Relaxed surfaces of Ta2Cr2C3 (R-3m)

Miller indices refer to the conventional cell with roughly a = 3.0 Å, c = 27.6 Å. A slab's termination, or an adsorbate's site, needn't be the most stable one. Unless it was free, the lattice is the bulk crystal's, which may come from another functional.

A (10-17) slab with H added as an adsorbate (C24Cr16HTa16, net moment 1 μB), relaxed in RPBE with the first 28 atoms held:
57
Lattice="6.1666 0 0 -1.5416 11.4002 0 0 0 22.1128" pbc="T T F"
C 1.542 2.602 6.335
C 4.625 2.602 6.335
C 1.542 5.812 6.432
C 4.625 5.812 6.432
C 0 10.823 6.411
C 3.083 10.823 6.411
Ta 0 1.029 6.518
Ta 3.083 1.029 6.518
Ta 0 4.182 6.551
Ta 3.083 4.182 6.551
Cr 1.542 9.606 6.671
Cr 4.625 9.606 6.671
Cr 0 7.059 6.794
Cr 3.083 7.059 6.794
C 0 0.905 8.638
C 3.083 0.905 8.638
C 0 4.085 8.636
C 3.083 4.085 8.636
Cr 0 11.05 8.578
Cr 3.083 11.05 8.578
Ta 1.542 2.484 8.692
Ta 4.625 2.484 8.692
Ta 1.542 5.708 8.745
Ta 4.625 5.708 8.745
C 0 7.326 8.712
C 3.083 7.326 8.712
Cr 1.542 8.582 8.927
Cr 4.625 8.582 8.927
Cr -0.005 1.076 10.683
Cr 3.088 1.076 10.683
C 1.542 2.333 10.906
C 4.625 2.337 10.901
Ta 0.002 3.952 10.867
Ta 3.082 3.953 10.867
Ta 0.001 7.183 10.922
Ta 3.082 7.182 10.919
C 1.541 5.579 10.972
C 4.625 5.578 10.971
C 1.544 8.764 10.973
C 4.622 8.764 10.973
Cr 0 10.013 11.037
Cr 3.084 10.021 11.041
Cr 1.542 2.61 12.826
Cr 4.625 2.617 12.815
Cr 0.043 0.059 12.992
Cr 3.039 0.058 12.992
Ta 1.541 5.472 13.054
Ta 4.626 5.478 13.054
Ta 1.546 8.633 13.091
Ta 4.62 8.634 13.09
C 0 3.844 13.171
C 3.083 3.844 13.169
C 0 10.184 13.197
C 3.083 10.266 13.191
C -0.001 7.056 13.268
C 3.084 7.056 13.274
H 1.541 1.093 13.691

A (10-17) slab with H added as an adsorbate (C24Cr16HTa16, net moment 0.3 μB), relaxed in RPBE with the first 28 atoms held:
57
Lattice="6.1666 0 0 -1.5416 11.4002 0 0 0 22.1128" pbc="T T F"
C 1.542 2.602 6.335
C 4.625 2.602 6.335
C 1.542 5.812 6.432
C 4.625 5.812 6.432
C 0 10.823 6.411
C 3.083 10.823 6.411
Ta 0 1.029 6.518
Ta 3.083 1.029 6.518
Ta 0 4.182 6.551
Ta 3.083 4.182 6.551
Cr 1.542 9.606 6.671
Cr 4.625 9.606 6.671
Cr 0 7.059 6.794
Cr 3.083 7.059 6.794
C 0 0.905 8.638
C 3.083 0.905 8.638
C 0 4.085 8.636
C 3.083 4.085 8.636
Cr 0 11.05 8.578
Cr 3.083 11.05 8.578
Ta 1.542 2.484 8.692
Ta 4.625 2.484 8.692
Ta 1.542 5.708 8.745
Ta 4.625 5.708 8.745
C 0 7.326 8.712
C 3.083 7.326 8.712
Cr 1.542 8.582 8.927
Cr 4.625 8.582 8.927
Cr 0.001 1.084 10.69
Cr 3.083 1.081 10.682
C 1.543 2.336 10.912
C 4.623 2.336 10.912
Ta 0 3.945 10.878
Ta 3.083 3.956 10.867
Ta 0 7.186 10.916
Ta 3.084 7.185 10.919
C 1.539 5.579 10.973
C 4.627 5.579 10.973
C 1.543 8.762 10.965
C 4.624 8.767 10.966
Cr 0.004 10.017 11.023
Cr 3.079 10.02 11.024
Cr 1.576 2.608 12.845
Cr 4.592 2.607 12.845
Cr 3.081 0.05 12.931
Cr -0.001 0.055 12.923
Ta 1.54 5.493 13.054
Ta 4.626 5.492 13.054
Ta 1.542 8.646 13.083
Ta 4.624 8.644 13.085
C 0 3.83 13.174
C 3.083 3.919 13.163
C 0.006 10.249 13.178
C 3.075 10.25 13.181
C -0.001 7.072 13.277
C 3.083 7.073 13.268
H 3.08 1.646 13.656
